Relaxed structures: Fm-3m CaF2(110) on R-3 MgTiO3(01-12)

4 cells of CaF2(110) on 3 of MgTiO3(01-12), with [001] along [01-1-1]; the film is strained by +0.4% and −1.4% in the plane and +0.7% along its normal. The learned potential PET-MAD placed the film on the substrate, for up to three pairs of terminations. DFT then relaxed up to 6 Å on each side of the interface, with the rest of the substrate held and the rest of the film rigid, and the same atoms of each slab alone.

The strained slab of Fm-3m CaF2(110) alone (40 Ca and 80 F atoms), relaxed in r2SCAN+rVV10:
120
Lattice="0 5.4458 0 -15.1338 0 0 0 0 30.72" pbc="T T F"
F -13.514 1.587 6.669
F -9.731 1.587 6.669
F -5.947 1.587 6.669
F -2.164 1.587 6.669
F -13.514 4.194 6.67
F -9.73 4.194 6.67
F -5.947 4.194 6.67
F -2.163 4.194 6.67
Ca -11.622 2.89 6.841
Ca -7.839 2.89 6.841
Ca -4.055 2.89 6.841
Ca -0.272 2.89 6.841
Ca -13.514 0.167 8.53
Ca -9.731 0.167 8.53
Ca -5.947 0.167 8.53
Ca -2.164 0.167 8.53
F -11.623 1.53 8.633
F -7.839 1.53 8.633
F -4.056 1.53 8.633
F -0.272 1.53 8.633
F -11.622 4.251 8.634
F -7.839 4.251 8.634
F -4.056 4.251 8.634
F -0.272 4.251 8.634
F -13.515 1.518 10.526
F -9.732 1.518 10.526
F -5.948 1.518 10.526
F -2.165 1.518 10.526
F -13.515 4.262 10.527
F -9.731 4.262 10.527
F -5.948 4.262 10.527
F -2.165 4.262 10.527
Ca -11.623 2.89 10.561
Ca -7.84 2.89 10.561
Ca -4.057 2.89 10.561
Ca -0.273 2.89 10.561
Ca -13.516 0.167 12.463
Ca -9.732 0.167 12.463
Ca -5.949 0.167 12.463
Ca -2.166 0.167 12.463
F -11.624 1.538 12.463
F -7.841 1.538 12.463
F -4.057 1.538 12.463
F -0.274 1.538 12.463
F -11.624 4.242 12.463
F -7.841 4.242 12.463
F -4.057 4.242 12.463
F -0.274 4.242 12.463
F -13.516 1.52 14.394
F -9.732 1.52 14.394
F -5.949 1.52 14.394
F -2.166 1.52 14.394
Ca -11.624 2.89 14.394
Ca -7.841 2.89 14.394
Ca -4.057 2.89 14.394
Ca -0.274 2.89 14.394
F -13.516 4.261 14.394
F -9.732 4.261 14.394
F -5.949 4.261 14.394
F -2.166 4.261 14.394
Ca -13.516 0.167 16.326
Ca -9.732 0.167 16.326
Ca -5.949 0.167 16.326
Ca -2.166 0.167 16.326
F -11.624 1.538 16.326
F -7.841 1.538 16.326
F -4.057 1.538 16.326
F -0.274 1.538 16.326
F -11.624 4.242 16.326
F -7.841 4.242 16.326
F -4.057 4.242 16.326
F -0.274 4.242 16.326
F -13.516 1.52 18.257
F -9.732 1.52 18.257
F -5.949 1.52 18.257
F -2.166 1.52 18.257
Ca -11.624 2.89 18.257
Ca -7.841 2.89 18.257
Ca -4.057 2.89 18.257
Ca -0.274 2.89 18.257
F -13.516 4.261 18.257
F -9.732 4.261 18.257
F -5.949 4.261 18.257
F -2.166 4.261 18.257
Ca -13.515 0.167 20.165
Ca -9.732 0.167 20.165
Ca -5.948 0.167 20.165
Ca -2.165 0.167 20.165
F -11.623 1.538 20.198
F -7.84 1.538 20.198
F -4.056 1.538 20.198
F -0.273 1.538 20.198
F -11.623 4.241 20.199
F -7.84 4.241 20.199
F -4.056 4.241 20.199
F -0.273 4.241 20.199
F -13.514 1.528 22.094
F -9.73 1.528 22.094
F -5.947 1.528 22.094
F -2.163 1.528 22.094
F -13.514 4.253 22.096
F -9.731 4.253 22.096
F -5.947 4.253 22.096
F -2.164 4.253 22.096
Ca -11.623 2.89 22.201
Ca -7.839 2.89 22.201
Ca -4.056 2.89 22.201
Ca -0.273 2.89 22.201
Ca -13.513 0.168 23.881
Ca -9.73 0.168 23.881
Ca -5.946 0.168 23.881
Ca -2.163 0.168 23.881
F -11.621 1.465 24.066
F -7.837 1.465 24.066
F -4.054 1.465 24.066
F -0.271 1.465 24.066
F -11.622 4.316 24.074
F -7.838 4.316 24.074
F -4.055 4.316 24.074
F -0.271 4.316 24.074
